Relaxed structures from a DFT study of these cases:
- an O vacancy with added Cl near the interface of amorphous HfO2 on amorphous In2O3
- an O vacancy near the interface of amorphous HfO2 on amorphous In2O3

They can include metastable forms and reference structures, such as a clean host or a free molecule. Learned potentials proposed many of the starting structures, and made any amorphous part.

A periodic cell (ClHf40In52O157, charge +3), relaxed in r2SCAN:
250
Lattice="11 0 0 0 11 0 0 0 26.2338" pbc="T T T"
O 10.889 9.469 0.02
Hf 7.718 8.152 0.194
O 5.858 9.46 0.24
Hf 5.604 5.449 0.332
O 9.526 7.134 0.26
O 0.009 4.558 0.434
In 1.863 5.645 0.474
O 3.924 6.436 0.55
In 9.817 0.203 0.602
O 1.084 0.786 0.576
O 7.73 0.88 0.735
O 2.722 3.649 0.998
O 2.771 9.571 1.16
In 5.747 0.318 1.379
In 0.771 2.852 1.372
In 4.395 8.276 1.437
O 3.79 1.23 1.584
O 6.528 7.211 1.688
O 8.665 9.336 1.665
O 9.917 1.95 1.863
In 10.686 8.301 1.894
In 7.936 2.828 2.029
O 5.572 4.572 2.109
O 1.435 7.096 2.079
In 2.143 0.103 2.456
O 6.104 1.98 2.654
In 4.185 3.022 2.696
O 0.993 4.771 2.935
O 8.224 4.662 3.071
O 0.212 10.138 3.075
O 5.615 10.083 3.189
O 1.392 1.933 3.267
In 7.474 9.063 3.318
O 4.26 7.427 3.408
In 6.464 5.894 3.463
In 10.109 5.324 3.615
O 9.969 7.436 3.737
In 2.394 6.378 3.808
In 10.305 1.345 3.867
O 8.269 1.916 4.07
O 3.486 4.44 4.182
In 6.34 0.861 4.529
O 2.682 10.478 4.488
O 4.326 1.914 4.638
O 7.117 7.51 4.564
O 10.427 3.364 4.691
In 1.561 3.556 4.668
In 4.238 8.967 4.867
O 7.875 10.342 4.916
In 0.792 9.52 5.046
O 2.244 7.975 5.293
O 6.398 4.9 5.392
In 8.276 3.519 5.462
O 1.275 5.523 5.59
O 10.717 0.417 5.667
O 9.231 5.424 5.68
In 8.925 7.455 5.693
In 4.791 3.599 5.82
In 3.176 0.797 6.099
O 6.678 2.288 6.187
O 5.105 10.598 6.156
O 1.829 2.528 6.453
O 10.339 8.831 6.471
In 8.99 10.518 6.619
O 4.619 7.788 6.664
In 10.757 4.877 7.029
In 2.617 6.648 7.011
In 6.025 6.191 7.102
O 4.169 5.073 7.246
O 7.546 7.73 7.256
O 9.63 3.022 7.37
In 0.315 1.514 7.509
O 4.191 2.207 7.492
O 1.852 10.823 7.53
In 5.96 1.146 7.759
In 5.793 9.154 7.854
O 7.416 10.623 8.055
O 1.551 4.989 8.175
O 10.06 6.412 8.303
O 10.107 0.028 8.375
In 2.912 3.518 8.494
O 7.238 4.995 8.534
O 1.649 7.633 8.567
In 0.299 9.182 8.569
O 4.677 10.723 8.983
In 8.226 7.011 9.191
O 5.975 7.558 9.244
O 1.479 2.086 9.343
In 8.685 3.352 9.276
In 2.633 0.242 9.5
O 6.591 2.154 9.497
In 0.641 6.035 9.743
O 9.503 8.773 9.737
O 10.423 4.269 9.882
In 5.982 4.184 10.004
In 8.641 10.707 9.98
O 3.993 4.138 10.176
O 1.313 9.923 10.375
O 9.34 1.7 10.61
In 5.556 0.677 10.755
O 6.692 9.911 10.814
In 0.319 2.853 11.063
In 5.376 8.258 11.105
O 3.587 0.989 11.244
O 7.722 3.991 11.163
O 8.405 6.728 11.249
O 3.449 7.383 11.283
O 1.563 4.707 11.473
O 0.476 7.151 11.48
In 3.48 5.342 11.907
Cl 5.892 5.937 11.921
In 9.672 8.23 11.876
In 1.905 8.663 11.909
O 8.94 10.249 12.114
In 8.162 2.354 12.321
O 6.533 1.102 12.496
O 1.024 1.879 12.79
In 3.141 2.124 12.905
O 10.024 3.953 12.875
In 8.252 5.356 12.954
In 0.35 5.607 13.026
O 4.323 3.763 13.11
O 5.687 8.739 13.143
O 0.2 9.087 13.312
In 7.096 10.223 13.262
O 9.645 6.858 13.612
O 3.068 9.14 13.553
In 10.198 10.844 13.675
O 9.282 1.676 13.964
O 7.188 3.468 14.015
O 1.437 4.225 14.33
O 4.091 6.144 14.263
O 3.679 1.053 14.575
Hf 0.119 2.756 14.589
O 7.022 5.893 14.635
O 8.797 9.408 14.709
Hf 5.405 4.394 14.78
O 0.978 6.697 14.753
Hf 4.465 8.191 14.768
In 2.239 10.523 14.833
O 6.923 0.419 15.137
O 0.502 0.63 15.13
Hf 10.465 8.023 15.212
Hf 7.94 2.308 15.592
O 9.626 3.724 15.629
Hf 2.501 5.595 15.599
O 6.208 8.434 15.736
O 1.196 8.947 15.786
O 3.585 3.896 15.911
O 3.878 9.844 16.076
Hf 4.931 0.704 16.19
O 5.909 2.711 16.184
O 9.329 6.61 16.366
Hf 7.183 6.871 16.416
O 3.35 7.309 16.392
O 9.155 0.93 16.544
Hf 8.085 10.184 16.526
O 0.874 2.531 16.573
O 5.672 5.446 16.67
O 10.098 9.505 16.93
Hf 9.391 4.779 17.324
Hf 0.098 0.833 17.408
O 1.765 5.135 17.407
O 8.012 3.28 17.476
Hf 2.288 8.601 17.482
O 6.243 10.766 17.457
O 3.676 1.253 17.614
Hf 2.566 3.183 17.651
O 7.857 8.443 17.717
O 1.564 10.502 17.869
Hf 6.223 4.074 17.983
O 7.643 5.675 18.224
O 0.671 7.567 18.164
O 4.393 3.52 18.545
O 10.621 4.496 18.802
Hf 9.917 8.665 18.819
O 8.474 10.452 18.796
O 1.504 1.743 18.932
O 10.09 1.601 19.038
Hf 6.568 9.731 19.128
O 3.204 9.123 19.242
Hf 2.949 0.234 19.393
Hf 1.218 5.874 19.401
O 5.86 7.891 19.378
O 3.152 6.347 19.573
O 2.138 3.946 19.655
O 9.071 7.223 19.894
O 4.991 10.804 19.894
Hf 0.246 2.971 20.148
O 6.144 4.51 20.068
Hf 7.157 6.436 20.217
O 10.498 9.927 20.248
Hf 8.947 0.64 20.434
Hf 4.102 3.717 20.526
Hf 4.053 7.716 20.535
O 7.218 1.827 20.602
O 0.524 7.447 20.685
O 3.671 1.754 20.785
O 7.203 10.261 21.053
O 0.294 4.939 21.206
O 1.929 10.795 21.2
O 9.592 2.516 21.347
O 8.443 5.16 21.28
Hf 5.641 0.817 21.549
O 5.499 6.679 21.512
Hf 0.856 9.14 21.743
Hf 7.471 3.516 21.832
Hf 9.906 6.556 21.847
O 1.099 2.498 22.002
O 3.207 4.755 21.996
O 7.821 7.609 21.995
O 5.385 2.886 22.148
O 2.8 8.102 22.055
O 9.337 0.143 22.373
O 10.027 8.547 22.649
O 4.264 10.943 22.722
Hf 2.473 1.078 22.83
Hf 8.063 9.577 22.879
Hf 1.329 4.451 23.031
O 6.483 4.798 23.207
O 0.667 6.474 23.237
Hf 10.241 1.804 23.291
Hf 6.512 6.813 23.386
O 6.792 0.341 23.505
O 8.222 2.792 23.515
Hf 4.465 4.404 23.613
O 6.182 8.844 23.635
O 0.815 0.607 23.814
O 3.011 2.829 23.821
O 1.175 9.047 23.831
O 9.216 6.293 23.897
O 10.769 3.671 24.032
O 4.579 6.442 23.962
Hf 2.654 7.326 23.997
O 2.513 5.235 24.532
Hf 5.042 10.31 24.519
Hf 10.488 7.88 24.684
O 8.603 9.03 24.805
O 3.142 0.413 24.875
O 3.55 8.909 24.922
O 9.364 1.129 25.02
Hf 7.441 1.784 25.092
In 9.41 4.772 25.35
O 6.896 6.56 25.436
O 4.994 3.874 25.508
O 5.497 1.123 25.578
O 1.307 7.381 25.621
Hf 1.81 10.056 25.581
In 3.57 2.225 25.868
O 7.836 3.617 26.197

A periodic cell (ClHf40In52O157, charge +2, net moment 1 μB), relaxed in r2SCAN:
250
Lattice="11 0 0 0 11 0 0 0 26.2338" pbc="T T T"
O 10.875 9.49 0.001
Hf 7.718 8.139 0.206
Hf 5.63 5.445 0.327
O 9.527 7.144 0.257
O 5.831 9.452 0.262
O 10.983 4.581 0.423
In 1.828 5.68 0.519
O 3.93 6.408 0.509
In 9.822 0.228 0.627
O 1.057 0.823 0.565
O 7.716 0.885 0.742
O 2.715 3.669 0.987
O 2.784 9.66 1.108
In 5.715 0.324 1.387
In 0.758 2.9 1.402
In 4.295 8.26 1.37
O 3.772 1.258 1.587
O 6.54 7.151 1.633
O 8.668 9.345 1.65
O 9.901 1.984 1.888
In 10.739 8.297 1.866
In 7.912 2.834 2.032
O 1.532 7.21 2.048
O 5.588 4.569 2.104
In 2.119 0.131 2.442
O 6.088 1.989 2.651
In 4.185 3.044 2.69
O 1.002 4.718 2.908
O 0.204 10.147 3.05
O 8.203 4.644 3.154
O 5.609 10.133 3.228
O 1.36 1.924 3.285
In 7.48 9.148 3.3
O 4.29 7.429 3.36
In 6.397 5.951 3.455
In 10.14 5.309 3.589
In 2.367 6.385 3.75
O 10.028 7.425 3.71
In 10.292 1.405 3.911
O 8.251 1.917 4.071
O 3.504 4.474 4.168
O 7.138 7.561 4.49
O 2.686 10.507 4.485
In 6.339 0.901 4.55
In 1.577 3.562 4.649
O 4.333 1.95 4.651
O 10.419 3.397 4.801
In 4.238 8.995 4.804
O 7.881 10.365 4.933
In 0.792 9.523 4.998
O 2.247 7.991 5.24
In 8.217 3.611 5.351
O 6.358 4.989 5.404
O 1.289 5.546 5.557
In 8.938 7.493 5.603
O 10.729 0.42 5.68
O 9.208 5.467 5.67
In 4.776 3.649 5.82
In 3.193 0.821 6.108
O 6.684 2.372 6.195
O 5.109 10.657 6.167
O 1.853 2.51 6.424
O 10.366 8.831 6.455
O 4.611 7.847 6.596
In 9.013 10.516 6.623
In 10.768 4.852 6.936
In 2.61 6.672 6.954
In 5.986 6.264 7.135
O 4.156 5.126 7.247
O 7.555 7.811 7.165
In 0.342 1.534 7.513
O 4.213 2.268 7.515
O 9.721 3.029 7.478
O 1.874 10.839 7.576
In 6.006 1.25 7.804
In 5.755 9.247 7.799
O 7.432 10.684 8.038
O 1.55 4.956 8.136
O 10.079 6.35 8.276
O 10.148 10.998 8.392
In 0.407 9.227 8.528
In 2.987 3.591 8.553
O 7.293 5.061 8.584
O 1.701 7.639 8.554
In 8.276 7.062 8.999
O 4.69 10.812 8.995
O 5.912 7.587 9.105
O 1.522 2.133 9.347
In 8.81 3.46 9.327
In 2.665 0.302 9.539
O 6.625 2.196 9.582
In 0.682 6.042 9.673
O 9.563 8.748 9.738
In 8.659 10.72 9.963
In 6.105 4.222 10.1
O 10.469 4.368 10.12
O 4.116 4.281 10.181
O 1.373 9.925 10.386
O 9.402 1.715 10.591
O 6.727 9.993 10.745
In 5.543 0.719 10.807
In 0.396 2.829 11.077
O 7.957 7.379 11.069
In 5.593 8.234 11.059
O 3.585 1.128 11.273
O 7.863 4.048 11.25
O 3.62 7.381 11.303
O 0.526 7.122 11.443
O 1.72 4.654 11.53
In 2.005 8.612 11.849
In 9.739 8.237 11.873
In 3.615 5.383 11.967
Cl 6.152 5.979 12.054
O 8.996 10.261 12.088
In 8.211 2.296 12.291
O 6.58 1.081 12.528
O 0.99 1.772 12.793
In 3.086 2.229 12.981
O 10.114 3.899 12.984
In 0.426 5.552 12.973
O 4.45 3.748 13.107
O 5.727 8.77 13.118
O 0.219 9.026 13.302
In 7.167 10.21 13.285
In 8.36 5.123 13.354
O 9.606 6.797 13.454
O 3.09 9.122 13.522
In 10.279 10.843 13.633
O 9.286 1.634 13.977
O 7.213 3.401 14.044
O 4.091 6.115 14.218
O 1.563 4.077 14.28
O 3.674 1.061 14.578
Hf 0.14 2.726 14.607
Hf 4.49 8.179 14.728
O 8.837 9.406 14.687
O 7.011 5.797 14.796
O 0.881 6.538 14.78
In 2.256 10.502 14.802
Hf 5.401 4.339 14.853
O 0.522 0.613 15.149
O 6.936 0.388 15.159
Hf 10.507 8.024 15.214
Hf 7.952 2.244 15.621
O 9.623 3.72 15.616
Hf 2.49 5.564 15.583
O 6.224 8.407 15.721
O 1.221 8.932 15.738
O 3.607 3.873 15.92
O 3.901 9.819 16.036
Hf 4.932 0.668 16.191
O 5.918 2.675 16.203
O 9.281 6.594 16.332
O 3.356 7.279 16.338
Hf 7.139 6.862 16.525
Hf 8.105 10.133 16.535
O 9.169 0.891 16.566
O 0.866 2.525 16.598
O 5.624 5.423 16.771
O 10.073 9.44 16.935
Hf 9.384 4.775 17.315
Hf 0.11 0.814 17.425
O 1.782 5.105 17.393
Hf 2.265 8.579 17.421
O 8.021 3.26 17.478
O 6.246 10.739 17.464
O 3.662 1.21 17.603
Hf 2.571 3.156 17.666
O 7.843 8.424 17.754
O 1.541 10.468 17.894
Hf 6.232 4.037 18.031
O 0.665 7.524 18.108
O 7.657 5.64 18.268
O 4.404 3.449 18.563
O 10.625 4.488 18.779
Hf 9.937 8.65 18.838
O 8.475 10.439 18.803
O 1.506 1.724 18.938
O 10.088 1.595 19.043
Hf 6.57 9.711 19.136
O 3.202 9.099 19.194
O 5.848 7.866 19.349
Hf 2.941 0.197 19.392
Hf 1.216 5.863 19.381
O 2.139 3.931 19.645
O 3.144 6.33 19.557
O 9.04 7.236 19.906
O 4.98 10.77 19.908
Hf 0.241 2.964 20.147
O 6.123 4.5 20.094
Hf 7.14 6.433 20.245
O 10.498 9.942 20.253
Hf 8.944 0.63 20.437
Hf 4.096 3.686 20.539
Hf 4.033 7.714 20.508
O 7.208 1.822 20.598
O 0.491 7.461 20.62
O 3.663 1.727 20.796
O 7.199 10.253 21.058
O 0.29 4.936 21.179
O 1.929 10.775 21.197
O 8.443 5.146 21.275
O 9.585 2.508 21.35
O 5.477 6.7 21.504
Hf 5.638 0.798 21.558
Hf 0.852 9.124 21.733
Hf 7.46 3.509 21.839
Hf 9.902 6.547 21.838
O 1.096 2.49 21.989
O 3.201 4.745 21.983
O 7.804 7.595 22.006
O 2.779 8.094 22.029
O 5.378 2.866 22.158
O 9.325 0.141 22.38
O 10.016 8.54 22.633
O 4.256 10.93 22.724
Hf 2.473 1.077 22.822
Hf 8.057 9.57 22.886
Hf 1.323 4.456 23.021
O 6.459 4.81 23.178
O 0.671 6.48 23.186
Hf 10.232 1.8 23.298
Hf 6.472 6.827 23.386
O 6.784 0.347 23.508
O 8.211 2.803 23.528
Hf 4.445 4.408 23.617
O 6.166 8.856 23.632
O 0.81 0.608 23.814
O 2.997 2.832 23.81
O 1.162 9.052 23.813
O 9.241 6.283 23.889
O 4.552 6.449 23.948
O 10.764 3.669 24.011
Hf 2.625 7.322 23.99
O 2.499 5.234 24.515
Hf 5.024 10.309 24.531
Hf 10.48 7.878 24.676
O 8.588 9.016 24.796
O 3.135 0.433 24.859
O 3.531 8.913 24.913
O 9.353 1.135 25.028
Hf 7.425 1.782 25.102
In 9.403 4.761 25.335
O 6.905 6.555 25.403
O 5 3.866 25.495
O 5.484 1.118 25.586
O 1.288 7.38 25.597
Hf 1.782 10.091 25.556
In 3.548 2.24 25.87
O 7.815 3.632 26.204

A periodic cell (ClHf40In52O157, charge +1), relaxed in r2SCAN:
250
Lattice="11 0 0 0 11 0 0 0 26.2338" pbc="T T T"
O 10.884 9.482 0.016
Hf 7.721 8.156 0.201
O 5.855 9.461 0.246
Hf 5.576 5.469 0.315
O 9.529 7.141 0.255
O 0 4.572 0.402
In 1.817 5.695 0.539
O 3.901 6.449 0.549
In 9.844 0.227 0.606
O 1.079 0.806 0.57
O 7.735 0.87 0.736
O 2.729 3.666 0.99
O 2.811 9.633 1.129
In 5.735 0.321 1.381
In 0.772 2.899 1.404
In 4.364 8.28 1.447
O 3.784 1.243 1.584
O 6.519 7.208 1.678
O 8.662 9.319 1.677
O 9.92 1.971 1.872
In 10.701 8.296 1.896
In 7.93 2.81 2.017
O 5.578 4.578 2.084
O 1.475 7.198 2.084
In 2.134 0.111 2.449
O 6.094 1.988 2.649
In 4.187 3.034 2.686
O 0.997 4.692 2.893
O 8.239 4.633 3.074
O 0.197 10.147 3.066
O 5.607 10.092 3.197
O 1.372 1.902 3.283
In 7.463 9.065 3.326
In 6.483 5.887 3.44
O 4.254 7.429 3.41
In 10.146 5.296 3.605
In 2.352 6.374 3.766
O 9.997 7.418 3.751
In 10.302 1.355 3.884
O 8.257 1.873 4.054
O 3.49 4.45 4.172
In 6.324 0.858 4.535
O 2.667 10.47 4.493
O 4.307 1.91 4.634
In 1.569 3.54 4.645
O 7.133 7.491 4.551
O 10.425 3.355 4.773
In 4.215 8.962 4.867
O 7.858 10.326 4.93
In 0.779 9.495 5.018
O 2.232 7.962 5.29
In 8.249 3.498 5.406
O 6.364 4.909 5.37
O 1.235 5.52 5.533
O 9.165 5.407 5.638
O 10.714 0.392 5.672
In 8.951 7.441 5.691
In 4.76 3.613 5.811
In 3.17 0.78 6.115
O 6.647 2.312 6.175
O 5.079 10.609 6.169
O 1.817 2.484 6.436
O 10.36 8.824 6.476
In 8.998 10.494 6.621
O 4.61 7.831 6.668
In 10.694 4.784 6.934
In 6.001 6.247 7.027
In 2.57 6.606 6.973
O 4.149 5.106 7.239
O 7.529 7.776 7.217
O 9.545 2.954 7.354
In 0.304 1.49 7.495
O 4.177 2.244 7.471
O 1.87 10.787 7.591
In 5.957 1.224 7.797
In 5.754 9.239 7.862
O 7.421 10.709 8.002
O 1.469 4.888 8.086
O 10.034 6.412 8.147
O 10.157 10.994 8.394
In 2.853 3.472 8.496
O 7.176 5.086 8.554
O 1.698 7.545 8.597
In 0.37 9.126 8.591
O 4.681 10.854 9.017
In 8.277 7.023 9.081
In 8.539 3.36 9.21
O 5.949 7.669 9.238
O 1.411 2.038 9.341
O 6.551 2.317 9.519
In 2.617 0.22 9.585
In 0.539 5.943 9.634
O 9.5 8.777 9.684
O 10.212 4.288 9.849
In 8.704 10.778 9.945
In 5.91 4.354 10.057
O 3.926 4.112 10.158
O 1.451 9.749 10.447
O 9.233 1.78 10.612
O 6.819 10.176 10.663
In 5.52 0.8 10.823
In 0.176 2.839 11.001
O 1.378 4.568 11.244
In 6.238 8.286 11.165
O 3.543 1.109 11.283
O 7.594 4.186 11.303
O 0.301 7.133 11.291
O 8.013 7.062 11.253
In 9.655 8.281 11.836
Cl 5.389 6.101 11.879
In 3.229 4.963 12.008
In 1.866 8.458 12.056
O 9.022 10.3 12.082
In 8.147 2.487 12.375
O 6.567 1.163 12.533
O 0.85 1.725 12.723
O 10.001 4.008 12.907
O 2.349 6.587 12.936
In 2.991 2.095 13.029
In 8.187 5.458 12.986
In 0.384 5.663 12.986
O 4.374 3.636 13.15
O 5.878 8.827 13.125
O 0.218 9.041 13.316
O 3.23 9.218 13.439
In 7.233 10.366 13.376
O 9.623 6.918 13.506
In 10.357 10.919 13.561
O 9.273 1.669 13.976
O 7.203 3.471 14.111
O 1.608 4.033 14.089
O 4.356 6.097 14.502
O 3.662 1.046 14.636
Hf 0.109 2.784 14.557
O 7.018 5.93 14.643
Hf 4.542 8.181 14.736
O 8.837 9.499 14.689
In 2.278 10.46 14.815
Hf 5.414 4.372 14.851
O 0.56 0.654 15.127
O 0.642 6.345 15.086
O 6.937 0.451 15.203
Hf 10.48 8.007 15.225
Hf 2.507 5.615 15.486
Hf 7.97 2.302 15.643
O 9.654 3.729 15.636
O 6.246 8.461 15.734
O 1.224 8.909 15.7
O 3.583 3.89 15.9
O 3.921 9.818 16.057
Hf 4.948 0.693 16.228
O 5.942 2.669 16.291
O 3.308 7.335 16.296
O 9.224 6.634 16.364
O 0.897 2.59 16.547
Hf 7.156 6.867 16.465
Hf 8.124 10.159 16.545
O 9.196 0.913 16.574
O 5.733 5.38 16.748
O 10.064 9.407 16.926
Hf 9.421 4.816 17.303
Hf 0.145 0.887 17.386
O 1.882 5.169 17.388
Hf 2.245 8.597 17.419
O 8.087 3.283 17.509
O 6.257 10.755 17.487
O 3.697 1.232 17.646
Hf 2.593 3.231 17.633
O 7.818 8.436 17.768
O 1.549 10.504 17.844
Hf 6.283 4.024 18.048
O 0.662 7.55 18.143
O 7.674 5.655 18.282
O 4.415 3.513 18.557
O 10.672 4.513 18.763
Hf 9.921 8.665 18.832
O 8.493 10.444 18.805
O 1.517 1.761 18.907
O 10.111 1.605 19.04
Hf 6.583 9.709 19.135
O 3.171 9.105 19.203
Hf 2.945 0.217 19.374
Hf 1.248 5.885 19.378
O 5.848 7.873 19.374
O 3.178 6.335 19.602
O 2.151 3.953 19.654
O 9.067 7.233 19.914
O 4.973 10.746 19.921
Hf 0.26 2.983 20.135
O 6.146 4.501 20.118
Hf 7.156 6.439 20.236
O 10.507 9.94 20.258
Hf 8.962 0.64 20.426
Hf 4.099 3.706 20.529
Hf 4.052 7.741 20.528
O 7.214 1.825 20.584
O 0.528 7.457 20.66
O 3.681 1.74 20.776
O 7.209 10.261 21.055
O 0.299 4.946 21.187
O 1.935 10.792 21.195
O 9.594 2.522 21.337
O 8.45 5.158 21.29
Hf 5.641 0.802 21.546
O 5.491 6.702 21.528
Hf 0.863 9.136 21.739
Hf 7.465 3.513 21.827
Hf 9.917 6.554 21.84
O 1.108 2.501 21.985
O 3.21 4.749 21.998
O 7.818 7.612 22.001
O 2.8 8.102 22.057
O 5.384 2.867 22.16
O 9.333 0.149 22.37
O 10.029 8.549 22.644
O 4.266 10.942 22.725
Hf 2.475 1.078 22.823
Hf 8.066 9.576 22.88
Hf 1.328 4.463 23.027
O 6.478 4.799 23.197
O 0.658 6.474 23.225
Hf 10.24 1.807 23.282
Hf 6.511 6.814 23.392
O 6.793 0.336 23.503
O 8.214 2.784 23.509
Hf 4.459 4.401 23.616
O 6.183 8.845 23.641
O 0.812 0.614 23.799
O 3.006 2.828 23.819
O 1.174 9.053 23.824
O 9.211 6.298 23.891
O 10.758 3.676 24.002
O 4.587 6.434 23.995
Hf 2.647 7.319 24.005
O 2.507 5.237 24.523
Hf 5.038 10.307 24.526
Hf 10.491 7.88 24.682
O 8.6 9.03 24.803
O 3.137 0.417 24.866
O 3.553 8.91 24.911
O 9.367 1.129 25.014
Hf 7.441 1.775 25.091
In 9.406 4.769 25.334
O 6.904 6.556 25.438
O 4.994 3.87 25.505
O 5.495 1.122 25.58
O 1.31 7.402 25.61
Hf 1.809 10.058 25.581
In 3.551 2.228 25.871
O 7.846 3.599 26.183

A periodic cell (ClHf40In52O157, charge +2, net moment 1 μB), relaxed in HSE06:
250
Lattice="11 0 0 0 11 0 0 0 26.2338" pbc="T T T"
O 10.865 9.491 0.026
Hf 7.714 8.121 0.236
Hf 5.581 5.49 0.345
O 9.516 7.155 0.287
O 5.786 9.443 0.299
O 10.992 4.544 0.42
In 1.799 5.668 0.537
O 3.883 6.438 0.524
In 9.823 0.227 0.623
O 1.045 0.833 0.577
O 7.725 0.857 0.743
O 2.711 3.661 0.993
O 2.734 9.678 1.108
In 5.718 0.328 1.398
In 0.763 2.887 1.419
In 4.227 8.289 1.373
O 3.775 1.264 1.604
O 6.54 7.101 1.633
O 8.641 9.32 1.695
O 9.912 1.95 1.906
In 10.723 8.295 1.894
In 7.938 2.799 2.027
O 5.566 4.586 2.112
O 1.491 7.179 2.067
In 2.108 0.133 2.453
O 6.101 2.002 2.642
In 4.192 3.051 2.695
O 0.994 4.699 2.924
O 8.252 4.606 3.131
O 0.218 10.119 3.084
O 1.355 1.916 3.3
In 7.463 9.16 3.344
O 5.633 10.176 3.252
In 6.527 5.889 3.426
O 4.21 7.529 3.353
In 10.158 5.293 3.622
O 10.031 7.389 3.729
In 2.358 6.397 3.766
In 10.3 1.403 3.928
O 8.259 1.904 4.078
O 3.485 4.47 4.173
In 6.34 0.911 4.542
O 7.168 7.525 4.472
O 2.676 10.509 4.509
O 4.34 1.959 4.653
In 1.571 3.564 4.661
O 10.418 3.379 4.812
In 4.208 9.004 4.845
In 0.794 9.527 5.032
O 7.857 10.361 4.977
O 2.238 7.984 5.286
In 8.244 3.569 5.381
O 6.371 4.955 5.376
O 1.271 5.538 5.576
In 8.951 7.469 5.613
O 10.719 0.417 5.691
O 9.206 5.441 5.683
In 4.774 3.652 5.809
In 3.186 0.836 6.107
O 6.685 2.354 6.188
O 5.095 10.66 6.183
O 1.841 2.511 6.429
O 10.347 8.83 6.456
O 4.64 7.849 6.629
In 9.017 10.513 6.636
In 10.755 4.858 6.976
In 2.584 6.661 6.978
In 6.011 6.242 7.076
O 4.16 5.141 7.222
O 7.551 7.763 7.16
In 0.343 1.524 7.524
O 4.213 2.28 7.506
O 9.716 3.027 7.496
O 1.882 10.865 7.575
In 5.985 1.218 7.766
In 5.795 9.23 7.797
O 7.434 10.675 8.05
O 1.544 4.963 8.16
O 10.06 6.349 8.3
O 10.147 10.992 8.396
In 2.97 3.585 8.534
O 7.25 5.053 8.553
O 1.655 7.631 8.554
In 0.358 9.206 8.579
In 8.253 7.063 9.034
O 4.697 10.771 9.001
O 6.034 7.665 9.199
In 8.779 3.425 9.345
O 1.533 2.131 9.354
In 2.67 0.29 9.524
O 6.593 2.192 9.522
In 0.653 6.035 9.704
O 9.518 8.743 9.775
In 6.061 4.213 10.041
In 8.66 10.706 9.981
O 10.45 4.327 10.089
O 4.083 4.293 10.165
O 1.383 9.927 10.375
O 9.357 1.691 10.608
In 5.579 0.728 10.762
O 6.717 9.97 10.789
In 5.374 8.358 11.043
In 0.426 2.868 11.076
O 8.398 6.648 11.144
O 3.627 1.107 11.234
O 7.758 3.979 11.239
O 3.517 7.41 11.289
O 1.682 4.746 11.516
O 0.463 7.144 11.452
Cl 6.153 6.121 11.877
In 9.684 8.234 11.902
In 1.912 8.639 11.888
In 3.597 5.404 11.952
O 8.94 10.224 12.134
In 8.193 2.293 12.312
O 6.553 1.092 12.513
O 1.081 1.891 12.776
In 3.178 2.192 12.938
O 10.079 3.956 12.978
In 0.402 5.591 13.007
O 4.45 3.782 13.067
O 5.671 8.802 13.099
In 8.319 5.204 13.186
O 0.189 9.06 13.307
In 7.1 10.23 13.29
O 9.61 6.85 13.538
O 3.061 9.151 13.507
In 10.18 10.802 13.733
O 9.302 1.652 13.961
O 7.234 3.431 14.042
O 4.077 6.134 14.181
O 1.518 4.157 14.307
O 3.69 1.061 14.567
Hf 0.153 2.749 14.582
O 6.994 5.838 14.687
Hf 4.459 8.191 14.723
O 8.81 9.392 14.722
Hf 5.425 4.36 14.817
O 0.916 6.6 14.776
In 2.25 10.523 14.796
O 0.524 0.632 15.104
O 6.944 0.396 15.155
Hf 10.507 8.014 15.233
Hf 7.966 2.268 15.614
Hf 2.498 5.574 15.577
O 9.642 3.687 15.654
O 6.198 8.396 15.686
O 1.211 8.978 15.747
O 3.619 3.893 15.903
O 3.89 9.839 16.029
Hf 4.936 0.681 16.194
O 5.927 2.688 16.185
O 9.283 6.58 16.34
O 3.35 7.3 16.328
Hf 7.155 6.866 16.46
O 9.181 0.894 16.552
O 0.903 2.515 16.57
Hf 8.103 10.145 16.555
O 5.659 5.426 16.705
O 10.059 9.428 16.957
Hf 9.377 4.769 17.323
Hf 0.119 0.837 17.421
O 1.794 5.112 17.39
Hf 2.261 8.603 17.412
O 8.008 3.264 17.481
O 6.246 10.751 17.465
O 3.668 1.218 17.604
Hf 2.58 3.169 17.653
O 7.798 8.426 17.731
O 1.531 10.482 17.914
Hf 6.226 4.054 18.006
O 0.67 7.532 18.105
O 7.635 5.653 18.245
O 4.407 3.466 18.557
O 10.631 4.486 18.773
O 8.47 10.426 18.812
O 1.512 1.743 18.926
Hf 9.944 8.648 18.859
O 10.099 1.586 19.043
Hf 6.562 9.713 19.137
O 3.205 9.112 19.187
Hf 2.939 0.207 19.398
Hf 1.218 5.866 19.372
O 5.839 7.881 19.385
O 2.145 3.94 19.639
O 3.133 6.353 19.566
O 9.008 7.249 19.912
O 4.982 10.774 19.918
Hf 0.249 2.966 20.145
O 6.123 4.501 20.081
Hf 7.126 6.433 20.249
O 10.491 9.944 20.269
Hf 8.951 0.621 20.444
Hf 4.1 3.686 20.536
Hf 4.02 7.731 20.519
O 7.217 1.818 20.625
O 0.454 7.472 20.606
O 3.663 1.728 20.8
O 7.2 10.25 21.062
O 0.288 4.935 21.169
O 1.927 10.772 21.205
O 9.606 2.484 21.349
O 8.435 5.146 21.275
O 5.458 6.699 21.508
Hf 5.647 0.794 21.566
Hf 0.839 9.122 21.749
Hf 9.892 6.547 21.846
Hf 7.446 3.514 21.85
O 1.106 2.492 21.989
O 3.202 4.731 21.982
O 7.794 7.577 22.035
O 2.755 8.104 22.035
O 5.378 2.868 22.15
O 9.321 0.128 22.388
O 10.002 8.526 22.647
O 4.258 10.946 22.738
Hf 2.485 1.089 22.82
Hf 8.046 9.563 22.899
Hf 1.322 4.458 23.008
O 6.443 4.817 23.177
O 0.686 6.483 23.155
Hf 10.236 1.786 23.293
Hf 6.431 6.836 23.393
O 6.779 0.337 23.517
O 8.212 2.787 23.523
Hf 4.43 4.409 23.628
O 6.146 8.864 23.633
O 0.825 0.602 23.812
O 3.01 2.83 23.821
O 1.131 9.042 23.836
O 9.281 6.254 23.92
O 10.771 3.652 23.999
O 4.523 6.452 23.959
Hf 2.591 7.321 24.002
O 2.488 5.228 24.504
Hf 5.008 10.31 24.546
Hf 10.46 7.869 24.698
O 8.565 8.993 24.808
O 3.14 0.453 24.874
O 3.493 8.933 24.916
O 9.361 1.117 25.023
Hf 7.439 1.763 25.105
In 9.427 4.711 25.326
O 6.872 6.564 25.404
O 4.998 3.886 25.509
Hf 1.758 10.129 25.547
O 5.494 1.114 25.601
O 1.253 7.334 25.597
In 3.568 2.249 25.883
O 7.871 3.578 26.203
